Relaxed crystal structures

AgAc2O4 (I4/mmm), relaxed in r2SCAN+rVV10:
{"group": "I4/mmm", "cell": {"a": 4.056, "c": 13.627}, "sites": [["Ac", "4e", 0, 0, 0.3615], ["Ag", "2a", 0, 0, 0], ["O", "4c", 0, 0.5, 0], ["O", "4e", 0, 0, 0.1886]]}

Ba2ReO4 (I4/mmm), relaxed in r2SCAN+rVV10:
{"group": "I4/mmm", "cell": {"a": 4.009, "c": 13.392}, "sites": [["Ba", "4e", 0, 0, 0.3532], ["Re", "2a", 0, 0, 0], ["O", "4c", 0, 0.5, 0], ["O", "4e", 0, 0, 0.1542]]}
